Relaxed structures: amorphous SiO2/HfO2 with an oxide layer of 75% B and 25% Ta

Each slab has the added oxide between SiO2 below and HfO2 above. Learned potentials melted, quenched and relaxed it. DFT then relaxed only its middle, for up to 12 steps.

A slab (B6Hf24O110Si24Ta2), relaxed in r2SCAN:
166
Lattice="10.5 0 0 0 10.5 0 0 0 29" pbc="T T F"
O 8.543 4.627 5.328
O 1.223 1.496 5.359
O 0.797 4.043 5.352
O 10.306 6.548 5.35
O 3.434 2.932 5.644
O 5.775 4.204 5.589
O 0.224 9.252 5.688
Si 10.056 5 5.833
Si 1.808 2.898 5.968
Si 1.114 0.074 6.141
Si 7.151 4.893 6.152
O 6.842 6.506 6.184
O 2.092 7.518 6.18
Si 0.482 7.724 6.232
O 2.669 10.062 6.194
Si 4.738 3.371 6.546
O 4.549 8.046 6.49
Si 3.081 8.616 6.828
Si 5.918 7.465 7.121
O 5.706 2.26 7.317
O 0.391 0.531 7.509
O 10.038 4.964 7.464
O 1.788 3.089 7.606
O 7.397 4.171 7.599
O 6.677 8.809 7.603
O 8.363 1.619 7.694
O 4.088 4.281 7.743
O 0.072 7.45 7.808
Si 7.131 2.637 8.084
Si 9.507 0.617 8.316
O 5.611 6.534 8.414
O 2.691 8.867 8.393
O 8.942 9.605 8.421
Si 2.647 4.184 8.478
O 1.87 5.605 8.468
Si 0.286 5.98 8.488
Si 7.537 9.067 8.949
O 7.119 2.797 9.723
O 7.61 7.627 9.719
O 9.741 1.054 9.859
O 10.215 5.643 9.926
Si 6.108 6.987 9.91
Si 2.683 9.402 9.899
O 6.755 10.157 9.88
O 2.775 3.595 9.982
O 4.041 10.276 10.027
O 1.463 10.401 10.129
O 6.016 5.652 10.745
O 5.315 8.173 10.713
Si 5.416 9.816 10.743
Si 0.08 0.131 10.91
O 2.481 8.222 11.031
O 9.852 9.177 11.22
Si 7.521 3.075 11.267
Si 10.2 5.094 11.432
Si 2.667 3.771 11.586
O 8.96 3.994 11.572
O 1.097 4.29 11.872
O 3.808 4.827 12.045
O 7.963 1.767 12.08
O 6.254 3.646 12.123
Si 5.419 5.047 12.119
O 5.395 0.113 12.151
O 0.349 1.02 12.225
O 9.938 6.466 12.238
O 3.117 2.385 12.381
Si 9.892 8.092 12.455
Si 2.349 8.466 12.647
O 2.962 9.94 12.914
Hf 9.53 2.091 13.189
O 0.811 8.43 13.169
Ta 4.051 0.954 13.276
O 5.795 6.068 13.275
O 8.556 8.333 13.331
O 3.166 7.363 13.477
O 9.079 0.8 14.526
O 5.419 1.381 14.523
O 9.756 3.573 14.552
B 5.775 6.261 14.647
B 3.406 7.424 14.838
Si 8.163 8.111 14.891
O 3.094 0.882 15.025
O 7.058 6.93 15.153
O 4.758 7.321 15.175
O 5.567 5.068 15.425
O 7.396 9.404 15.525
B 1.843 0.811 15.668
O 9.536 7.875 15.69
B 9.191 3.577 15.763
O 2.451 7.626 15.752
O 1.147 10.18 15.762
O 3.463 3.286 16.047
Ta 8.006 0.662 16.079
O 8.075 2.739 16.087
O 1.403 2.016 16.198
Hf 4.672 1.709 16.409
B 2.136 3.217 16.361
Hf 0.748 8.348 16.519
B 5.022 4.667 16.639
O 1.561 4.29 16.91
O 9.429 4.373 16.861
Hf 5.862 7.307 17.048
O 6.433 0.858 17.202
O 5.628 3.509 17.195
O 4.417 5.633 17.431
O 9.055 0.501 17.533
O 3.728 0.477 17.626
O 7.082 5.846 17.688
Hf 7.638 3.937 17.867
O 0.531 6.76 17.959
O 4.375 8.059 18.2
O 6.983 8.327 18.303
O 0.584 9.345 18.29
Hf 0.436 4.628 18.459
O 0.292 2.69 18.844
O 7.448 2.51 19.142
Hf 7.319 0.611 19.196
Hf 0.302 0.792 19.217
Hf 3.749 9.76 19.168
Hf 3.749 6.37 19.339
O 8.932 5.069 19.434
Hf 7.617 6.784 19.482
O 2.042 5.254 19.73
Hf 0.539 7.783 19.661
O 2.56 8.027 19.792
O 5.559 10.348 19.844
O 9.098 0.084 19.95
O 2.075 0.159 19.906
O 5.622 5.805 19.885
O 9.13 7.881 19.976
O 0.347 1.255 21.508
O 3.853 1.251 21.502
O 7.359 1.252 21.503
O 0.357 6.507 21.516
O 3.863 6.506 21.508
O 7.357 6.504 21.511
O 0.354 3.981 21.706
O 3.857 3.978 21.693
O 7.357 3.977 21.702
O 0.352 9.226 21.708
O 3.853 9.226 21.701
O 7.357 9.224 21.704
Hf 2.108 5.097 21.992
Hf 5.607 5.095 21.99
Hf 9.105 5.096 21.998
Hf 2.103 10.344 21.991
Hf 5.606 10.34 21.985
Hf 9.103 10.344 21.992
Hf 0.353 2.508 23.092
Hf 3.855 2.508 23.084
Hf 7.354 2.504 23.089
Hf 0.354 7.76 23.102
Hf 3.856 7.757 23.095
Hf 7.355 7.756 23.098
O 2.103 1.216 23.459
O 5.606 1.212 23.454
O 9.101 1.213 23.465
O 2.108 3.657 23.514
O 5.602 3.654 23.515
O 9.103 3.655 23.522
O 2.113 6.465 23.467
O 5.606 6.462 23.468
O 9.104 6.464 23.474
O 2.104 8.908 23.522
O 5.604 8.906 23.518
O 9.103 8.908 23.526

A slab (B6Hf24O110Si24Ta2), relaxed in r2SCAN:
166
Lattice="10.5 0 0 0 10.5 0 0 0 29" pbc="T T F"
O 5.078 5.465 5.327
O 4.267 8.167 5.273
O 4.216 2.88 5.401
O 3.462 0.288 5.516
O 9.48 2.924 5.713
O 1.594 2.156 5.795
O 6.843 3.628 5.766
O 1.657 8.867 5.912
Si 5.261 3.991 6.027
Si 5.203 6.975 5.952
Si 3.259 9.254 6.023
O 10.28 0.239 6.148
Si 3.172 1.799 6.072
O 6.788 7.422 6.055
O 8.656 5.58 6.236
Si 0.085 1.847 6.344
Si 8.335 3.964 6.34
O 9.494 8.159 6.284
Si 0.212 9.227 6.636
Si 8.275 7.118 6.716
O 4.516 6.729 7.392
O 4.916 3.97 7.639
O 3.715 9.208 7.594
O 3.427 1.845 7.683
O 0.013 2.103 7.946
O 8.313 3.641 7.921
O 8.092 7.309 8.336
O 0.502 9.185 8.254
Si 3.869 7.798 8.392
Si 4.4 2.756 8.612
Si 9.313 2.744 8.814
O 2.362 7.375 8.819
O 5.733 1.923 9.007
Si 1.04 8.117 9.345
O 8.292 1.719 9.545
O 10.384 6.991 9.563
Si 8.864 7.53 9.727
O 4.787 8.003 9.719
O 3.599 3.193 9.938
O 10.03 3.627 9.96
Si 6.796 1.434 10.11
O 9.046 9.062 10.21
O 6.859 10.349 10.472
O 1.397 8.863 10.731
O 7.926 6.895 10.848
O 7.797 4.337 11.113
O 5.542 5.94 11.174
Si 4.846 7.42 11.231
Si 8.188 9.882 11.289
Si 9.402 4.087 11.37
Si 3.089 3.193 11.487
O 6.442 2.041 11.561
Si 7.108 5.728 11.563
O 2.093 4.408 11.759
O 3.338 7.395 11.789
O 9.037 0.598 11.906
O 2.427 1.748 11.896
O 9.988 5.44 11.978
Si 2.105 8.41 12.115
O 5.635 8.299 12.337
O 9.773 3 12.51
O 4.372 3.347 12.463
O 7.855 9.026 12.62
Si 5.715 2.581 12.879
O 2.527 9.775 12.859
O 1.185 7.471 13.036
Si 9.603 1.508 13.095
Hf 1.097 5.522 13.068
B 6.698 8.563 13.136
Si 2.097 0.806 13.175
O 7.188 5.949 13.193
O 0.525 0.91 13.549
O 6.686 3.685 13.517
O 5.414 1.416 13.975
B 6.824 4.931 14.023
O 8.566 1.664 14.342
O 2.874 1.228 14.527
O 6.661 8.455 14.512
O 2.56 4.673 14.554
O 0.184 5.475 14.944
Si 4.341 1.315 15.207
B 8.582 2.518 15.411
O 6.623 5.132 15.36
O 7.388 2.944 15.998
O 9.728 2.898 16.037
Ta 1.666 5.24 15.999
O 2.26 7.052 16.08
Ta 7.664 8.469 16.098
O 4.631 0.03 16.171
O 4.396 2.626 16.153
B 6.679 4.084 16.244
O 8.925 9.826 16.201
O 8.567 6.884 16.331
B 1.796 7.926 16.987
O 6.008 4.236 17.442
O 6.325 8.77 17.399
O 0.546 7.951 17.544
O 2.769 4.585 17.696
O 0.35 4.93 17.66
O 2.666 8.708 17.722
O 0.44 1.279 17.898
Hf 9.621 3.054 18.024
Hf 4.23 3.219 18.021
Hf 4.324 9.89 18.006
O 8.308 1.4 18.067
O 8.413 4.736 18.114
Hf 9.525 10.301 18.1
O 3.408 1.27 18.239
Hf 9.418 6.497 18.156
O 8.659 8.409 18.358
O 4.916 7.913 19.208
O 5.035 5.544 19.347
O 5.749 10.35 19.344
Hf 6.86 4.651 19.408
Hf 1.592 4.783 19.44
B 4.362 6.696 19.417
Hf 6.942 8.513 19.447
Hf 1.77 1.301 19.451
O 5.66 2.851 19.475
Hf 6.995 1.391 19.611
O 0.469 3.131 19.569
Hf 1.533 8.369 19.553
O 0.413 9.974 19.608
O 0.41 6.562 19.7
O 7.818 6.561 19.814
O 2.942 3.161 19.93
O 3.013 6.636 19.866
O 8.202 3.09 20.015
O 2.933 9.977 19.973
O 8.202 10.15 19.996
O 1.739 1.332 21.633
O 6.989 1.329 21.633
O 1.739 4.83 21.634
O 6.987 4.831 21.635
O 1.739 8.331 21.632
O 6.989 8.327 21.632
O 4.267 1.331 21.834
O 9.519 1.328 21.833
O 4.267 4.834 21.833
O 9.517 4.825 21.834
O 4.268 8.332 21.831
O 9.517 8.329 21.83
Hf 3.156 3.082 22.117
Hf 8.406 3.077 22.119
Hf 3.155 6.583 22.118
Hf 8.406 6.578 22.117
Hf 3.156 10.08 22.118
Hf 8.407 10.079 22.117
Hf 0.495 1.327 23.22
Hf 5.742 1.329 23.22
Hf 0.493 4.826 23.22
Hf 5.741 4.831 23.221
Hf 0.492 8.327 23.219
Hf 5.744 8.329 23.219
O 1.79 3.078 23.591
O 4.596 3.083 23.646
O 7.037 3.079 23.589
O 9.849 3.076 23.645
O 1.79 6.581 23.591
O 4.599 6.583 23.645
O 7.041 6.582 23.592
O 9.85 6.577 23.642
O 1.79 10.079 23.591
O 4.598 10.08 23.644
O 7.039 10.082 23.589
O 9.849 10.077 23.644

A slab (B6Hf24O110Si24Ta2), relaxed in r2SCAN:
166
Lattice="10.5 0 0 0 10.5 0 0 0 29" pbc="T T F"
O 6.141 0.869 5.246
O 5.346 5.989 5.424
O 4.824 8.987 5.367
O 8.602 1.873 5.533
O 6.362 3.542 5.473
O 3.577 0.885 5.867
Si 7.016 2.098 5.873
Si 4.957 0.007 5.974
O 0.947 1.643 6.007
O 10.083 3.88 5.996
Si 5.143 7.518 6.034
O 1.465 5.712 6.101
O 9.335 6.486 6.057
Si 9.977 2.309 6.342
Si 5.979 4.816 6.403
O 6.708 7.78 6.514
Si 10.425 5.354 6.552
Si 2.174 0.802 6.687
O 1.809 9.721 6.659
Si 7.979 6.825 6.933
O 3.753 7.246 6.897
O 7.331 5.355 7.122
Si 2.366 6.455 7.251
O 6.782 2.084 7.486
O 5.356 10.391 7.572
O 5.014 4.557 7.683
O 1.222 7.476 7.796
O 9.706 1.882 7.888
Si 1.21 9.049 8.006
O 10.347 5.186 8.168
Si 6.513 0.741 8.343
O 2.41 1.189 8.283
O 8.545 7.534 8.252
O 10.334 9.829 8.282
O 2.702 5.34 8.378
O 7.905 10.429 8.361
Si 9.359 0.531 8.723
Si 4.13 4.897 8.999
O 2.38 9.225 9.115
Si 2.422 0.235 9.671
Si 10.06 4.928 9.73
O 6.13 1.2 9.826
O 4.082 3.579 9.926
O 9.191 3.585 9.924
O 4.737 6.11 9.908
Si 8.822 7.621 9.854
O 9.272 0.996 10.279
O 9.137 6.114 10.326
O 10.155 8.442 10.31
O 3.713 0.53 10.514
O 0.953 4.723 10.595
O 7.566 8.308 10.627
O 1.192 0.111 10.765
Si 9.464 2.43 11.012
Si 5.177 0.84 11.067
B 1.331 3.645 11.371
Si 0.476 9.292 11.427
Si 4.604 6.278 11.528
O 0.48 2.599 11.573
Si 4.123 3.491 11.559
O 5.77 10.019 11.763
O 3.114 6.694 11.905
Si 6.607 8.64 11.899
O 4.946 2.155 11.999
O 2.561 3.533 11.973
O 5.636 7.372 12.081
O 4.89 4.793 12.152
O 1.543 8.367 12.178
O 8.456 2.632 12.26
O 9.884 9.695 12.572
B 2.113 7.224 12.658
O 9.181 4.818 12.993
B 8.336 3.714 13.094
O 9.436 7.163 13.334
O 7.471 8.836 13.254
Si 9.047 8.716 13.561
B 9.258 5.899 13.845
O 1.715 6.62 13.829
O 7.354 3.691 14.015
O 0.088 1.688 14.422
B 1.477 1.716 14.632
O 3.473 8.443 14.646
O 2.141 0.552 14.749
O 2.006 2.972 14.855
O 9.329 9.347 15.056
O 9.181 5.75 15.197
O 7.88 1.505 15.52
O 4.734 3.183 15.473
Ta 9.481 0.699 15.551
Hf 2.544 6.956 15.581
Hf 6.711 3.262 15.774
O 5.188 0.14 15.889
Hf 3.346 9.886 15.867
O 6.576 5.306 16.116
O 3.901 5.55 16.057
Ta 3.126 3.604 16.236
O 1.493 5.186 16.557
O 2.896 1.817 17.005
Hf 8.404 5.707 16.953
O 2.095 8.465 16.988
O 4.542 8.148 17.127
O 10.252 1.013 17.197
Si 5.676 0.417 17.381
O 8.141 3.758 17.405
O 6.077 2.016 17.514
Hf 5.39 6.31 17.454
O 7.275 7.264 17.633
B 0.771 5.492 17.684
O 10.319 6.527 17.7
O 6.856 10.099 18.04
O 3.479 3.782 18.306
O 4.257 10.48 18.309
O 3.65 6.34 18.607
O 6.128 4.894 18.801
Hf 3.405 8.439 18.824
Hf 3.429 1.8 18.911
O 1.018 4.841 18.854
Hf 6.955 3.147 19.114
O 9.215 9.718 19.097
O 1.363 9.801 19.145
Hf 10.372 0.865 19.178
Hf 0.073 8.194 19.16
Hf 7.244 8.569 19.201
O 1.637 1.972 19.726
O 8.743 2.064 19.7
Hf 2.756 5.038 19.675
O 5.338 7.891 19.652
O 5.229 2.204 19.81
O 1.802 7.249 19.784
O 8.793 7.347 19.786
O 3.482 3.499 21.365
O 6.99 3.496 21.363
O 10.489 3.496 21.366
O 3.482 8.748 21.361
O 6.99 8.746 21.359
O 10.488 8.746 21.361
O 3.49 0.973 21.555
O 6.992 0.971 21.557
O 10.492 0.97 21.556
O 3.49 6.222 21.556
O 6.992 6.22 21.551
O 10.493 6.218 21.557
Hf 1.74 2.09 21.849
Hf 5.242 2.088 21.848
Hf 8.742 2.088 21.849
Hf 1.74 7.339 21.848
Hf 5.242 7.338 21.843
Hf 8.743 7.337 21.844
Hf 3.49 4.755 22.948
Hf 6.993 4.754 22.944
Hf 3.49 10.005 22.946
Hf 6.991 10 22.944
Hf 10.491 10.001 22.946
Hf 10.492 4.753 22.95
O 1.74 3.463 23.321
O 5.24 3.463 23.316
O 8.742 3.461 23.319
O 1.738 8.712 23.317
O 5.241 8.712 23.311
O 8.74 8.709 23.314
O 1.742 0.654 23.375
O 5.241 0.652 23.374
O 8.742 0.651 23.376
O 1.743 5.905 23.378
O 5.244 5.904 23.371
O 8.74 5.903 23.373

A slab (B6Hf24O110Si24Ta2), relaxed in r2SCAN:
166
Lattice="10.5 0 0 0 10.5 0 0 0 29" pbc="T T F"
O 1.266 4.502 5.22
O 0.423 7.21 5.329
O 9.204 5.132 5.397
O 2.024 1.841 5.546
O 6.231 4.824 5.585
O 1.295 9.807 5.613
O 7.524 7.031 5.654
O 6.347 9.361 5.735
Si 0.225 5.643 5.785
O 9.134 9.117 5.768
O 3.734 3.728 5.929
Si 2.143 3.384 6.049
Si 7.704 5.474 5.992
Si 0.193 8.676 6.053
O 3.873 10.435 6.137
Si 7.675 8.526 6.215
Si 2.305 0.413 6.279
Si 4.957 4.532 6.614
Si 5.14 9.681 6.81
O 4.251 5.845 7.252
O 0.579 5.734 7.378
O 7.866 5.01 7.54
O 4.654 8.32 7.549
O 1.551 3.405 7.591
O 0.396 8.59 7.645
O 5.615 3.677 7.83
O 7.579 8.41 7.841
O 2.048 0.667 7.863
O 5.914 10.472 8.012
O 7.849 2.363 8.279
Si 4.088 7.032 8.339
Si 7.139 3.821 8.359
Si 1.022 4.642 8.503
O 2.556 7.418 8.69
Si 7.001 9.549 8.835
Si 1.189 8.236 8.993
O 8.177 0.046 9.291
Si 2.372 0.429 9.4
O 10.146 4.666 9.403
O 2.124 4.925 9.668
O 4.804 6.598 9.697
O 3.942 0.297 9.808
Si 7.81 1.548 9.765
O 0.18 7.34 9.848
O 1.583 9.574 9.826
O 7.139 4.14 9.947
O 1.831 1.796 10.073
O 6.415 8.896 10.19
Si 9.953 6.009 10.341
O 6.245 1.624 10.353
O 8.383 6.319 10.511
Si 4.865 0.981 10.983
O 8.949 1.801 10.95
Si 7.389 5.174 11.159
Si 1.963 5.07 11.295
Si 4.674 6.504 11.313
Si 2.138 2.123 11.629
O 0.421 5.597 11.659
O 5.943 5.596 11.733
O 3.739 1.83 11.834
O 3.212 5.963 11.763
Si 6.052 8.995 11.784
O 2.004 3.663 12.042
O 4.867 7.925 12.021
O 9.535 9.943 12.086
O 5.418 10.441 12.076
Si 9.774 1.041 12.168
O 0.891 1.341 12.328
O 8.282 4.66 12.383
O 7.311 8.718 12.727
O 9.465 7.342 12.91
Si 8.886 8.843 13.115
O 9.233 1.511 13.647
Ta 9.466 5.562 13.666
O 9.979 3.729 14.098
B 9.837 2.466 14.469
O 0.58 5.939 14.645
O 9.165 9.315 14.626
O 8.178 5.947 14.937
O 5.38 9.461 14.986
O 5.833 5.663 15.2
B 6.92 6.428 15.278
B 1.358 5.278 15.528
O 7.245 0.814 15.655
O 10.203 1.96 15.71
O 4.758 2.636 15.713
O 2.645 5.821 15.69
O 6.934 7.726 15.797
B 5.968 8.758 15.927
Hf 8.991 0.264 15.964
Hf 5.269 0.744 16.113
O 3.303 0.199 16.331
O 0.975 4.265 16.35
Hf 5.32 4.273 16.548
O 1.18 9.545 16.662
B 2.074 0.098 16.799
O 7.211 3.567 16.772
B 2.82 6.021 17.015
O 5.921 9.192 17.265
O 9.048 9.392 17.592
O 1.627 1.123 17.719
Hf 0.406 2.889 17.662
O 3.709 5.294 17.73
O 1.914 6.79 17.779
O 8.994 1.473 17.938
O 6.247 6.316 17.884
Hf 0.334 8.227 17.916
O 5.97 1.274 18.017
O 9.208 6.9 18.023
Hf 7.401 7.972 18.143
O 9.322 3.889 18.43
Ta 7.394 2.862 18.487
O 5.495 3.698 18.598
O 1.553 3.84 19.02
O 3.745 9.622 19.249
O 0.5 9.407 19.438
Hf 5.473 0.078 19.539
Hf 9.16 0.189 19.513
Hf 5.715 5.452 19.549
Hf 2.211 5.574 19.528
O 7.29 9.463 19.548
Hf 2.252 0.4 19.617
Hf 9.095 5.538 19.558
O 7.451 4.264 19.87
O 0.328 1.411 20.043
O 0.437 6.502 19.976
O 7.458 6.79 20.017
O 3.904 1.484 20.094
O 7.52 1.513 20.059
O 3.976 6.414 20.101
O 2.173 0.261 21.689
O 5.68 0.257 21.694
O 9.17 0.26 21.692
O 2.178 5.515 21.689
O 5.682 5.506 21.692
O 9.178 5.51 21.689
O 2.179 2.785 21.89
O 5.679 2.782 21.897
O 9.176 2.785 21.893
O 2.176 8.037 21.875
O 5.675 8.031 21.882
O 9.174 8.035 21.879
Hf 0.425 1.671 22.178
Hf 3.926 1.671 22.184
Hf 7.427 1.668 22.186
Hf 0.425 6.92 22.167
Hf 3.924 6.918 22.172
Hf 7.426 6.916 22.172
Hf 2.179 4.257 23.275
Hf 5.68 4.253 23.279
Hf 9.18 4.256 23.277
Hf 2.175 9.501 23.268
Hf 5.677 9.498 23.273
Hf 9.175 9.499 23.271
O 0.421 0.29 23.643
O 3.921 0.289 23.647
O 0.427 5.545 23.64
O 3.926 5.544 23.644
O 7.43 5.543 23.647
O 7.424 0.287 23.652
O 0.43 3.105 23.706
O 3.928 3.105 23.711
O 7.43 3.103 23.713
O 0.426 8.35 23.694
O 3.923 8.349 23.698
O 7.425 8.347 23.699

A slab (B6Hf24O110Si24Ta2), relaxed in r2SCAN:
166
Lattice="10.5 0 0 0 10.5 0 0 0 29" pbc="T T F"
O 4.432 2.27 5.192
O 1.666 3.479 5.309
O 6.175 0.134 5.477
O 9.395 3.806 5.536
O 7.003 2.709 5.609
Si 5.783 1.675 5.919
Si 3.135 2.977 5.925
O 8.606 9.774 5.861
O 6.801 7.912 6.134
O 7.207 5.324 6.152
O 0.163 8.031 6.184
Si 0.353 3.848 6.26
Si 7.929 3.869 6.262
Si 7.053 9.508 6.303
O 0.58 0.2 6.417
O 3.737 4.37 6.49
O 2.503 6.864 6.636
Si 10.016 9.482 6.6
O 2.725 1.775 6.93
O 0.433 5.36 6.877
Si 6.63 6.561 7.039
Si 0.928 6.899 7.09
Si 3.577 5.791 7.236
O 5.041 6.431 7.327
Si 1.262 1.297 7.42
O 0.365 2.667 7.407
O 5.627 1.62 7.553
O 8.175 3.65 7.849
O 6.676 9.743 7.876
O 9.646 9.429 8.168
O 7.392 6.573 8.483
Si 6.426 0.661 8.611
O 0.65 7.372 8.645
O 2.892 5.455 8.667
O 1.536 0.612 8.848
O 7.923 1.244 8.874
Si 8.05 2.83 9.236
Si 10.238 8.55 9.385
O 5.629 0.39 9.929
O 6.703 3.306 10.037
Si 2.018 5.902 9.964
Si 7.906 6.753 9.994
O 9.389 3.035 10.117
O 0.78 4.883 10.192
O 8.985 7.945 10.159
Si 1.617 0.132 10.399
O 0.723 9.285 10.403
O 8.685 5.452 10.556
O 3.184 0.032 10.693
O 6.582 7.088 10.825
Si 9.872 4.394 10.857
O 2.535 6.86 11.016
Si 4.594 0.68 11.105
O 4.557 2.311 11.287
Si 5.81 3.383 11.408
O 1.034 0.987 11.656
O 5.349 4.935 11.678
Si 5.912 6.411 12.128
O 5.152 10.291 12.322
O 10.017 4.109 12.436
O 6.684 2.824 12.634
O 4.916 7.539 12.748
O 7.125 6.277 13.203
Si 0.882 0.843 13.269
Si 4.746 9.065 13.291
O 10.081 1.717 13.649
O 3.183 9.292 13.627
Si 9.848 3.315 13.843
O 0.915 9.832 13.886
O 2.081 1.595 14.089
B 7.347 6.767 14.447
B 2.053 9.183 14.382
O 4.778 1.89 14.535
O 5.606 4.433 14.523
Ta 6.64 2.702 14.563
O 8.412 3.445 14.553
O 5.702 9.265 14.586
O 8.327 7.685 14.66
O 7.039 0.796 14.873
O 0.417 3.94 14.895
B 6.506 10.121 15.306
B 5.525 5.458 15.372
O 10.121 6.408 15.419
Ta 3.291 1.709 15.506
O 6.557 6.401 15.524
B 9.418 7.59 15.472
O 2.101 8.592 15.604
O 2.15 5.682 15.714
Si 0.601 5.223 15.863
O 4.48 5.726 16.217
O 9.733 8.596 16.314
O 3.46 0.175 16.549
O 6.461 3.085 16.455
O 3.032 3.186 16.603
B 3.184 5.6 16.573
O 6.708 9.682 16.615
O 0.244 4.795 17.406
Hf 2.698 9.006 17.443
O 1.021 10.115 17.919
O 2.952 5.525 17.96
O 1.288 7.536 18.15
O 4.511 7.882 18.14
Hf 6.424 8.472 18.067
O 8.325 1.988 18.228
Hf 10.122 8.595 18.224
O 4.712 1.95 18.314
Hf 6.494 3.122 18.325
O 8.219 7.572 18.279
O 1.2 2.443 18.484
Hf 3.195 3.398 18.629
Hf 9.84 3.423 18.604
O 7.946 4.544 18.666
O 5.095 4.438 18.979
O 3.061 10.082 19.349
O 6.446 9.995 19.397
Hf 1.209 0.775 19.595
Hf 1.301 6.057 19.632
Hf 4.408 6.224 19.61
O 9.732 10.055 19.623
Hf 8.339 6.156 19.743
Hf 4.658 0.653 19.78
Hf 8.178 0.76 19.782
O 10.097 4.848 19.957
O 6.366 6.995 20.025
O 2.742 4.712 20.141
O 10.014 7.352 20.111
O 2.982 1.967 20.221
O 6.479 2.009 20.218
O 9.888 2.041 20.232
O 2.84 7.314 20.263
O 1.169 0.875 21.838
O 4.67 0.879 21.838
O 8.176 0.874 21.839
O 1.168 6.125 21.839
O 4.667 6.127 21.837
O 8.176 6.126 21.839
O 1.168 3.403 22.035
O 4.665 3.406 22.031
O 8.166 3.403 22.036
O 1.165 8.653 22.038
O 4.665 8.654 22.035
O 8.162 8.652 22.037
Hf 2.916 2.291 22.322
Hf 6.415 2.293 22.323
Hf 9.917 2.29 22.322
Hf 2.914 7.542 22.324
Hf 6.413 7.542 22.325
Hf 9.914 7.54 22.325
Hf 1.168 4.876 23.424
Hf 4.666 4.877 23.422
Hf 8.169 4.877 23.423
Hf 1.166 10.127 23.424
Hf 4.665 10.128 23.423
Hf 8.166 10.126 23.424
O 2.915 0.922 23.795
O 6.417 0.921 23.793
O 9.918 0.92 23.796
O 2.918 3.731 23.848
O 6.414 3.732 23.848
O 9.917 3.73 23.846
O 2.916 6.173 23.796
O 6.417 6.171 23.794
O 9.918 6.171 23.799
O 2.916 8.982 23.849
O 9.913 8.98 23.848
O 6.412 8.98 23.851
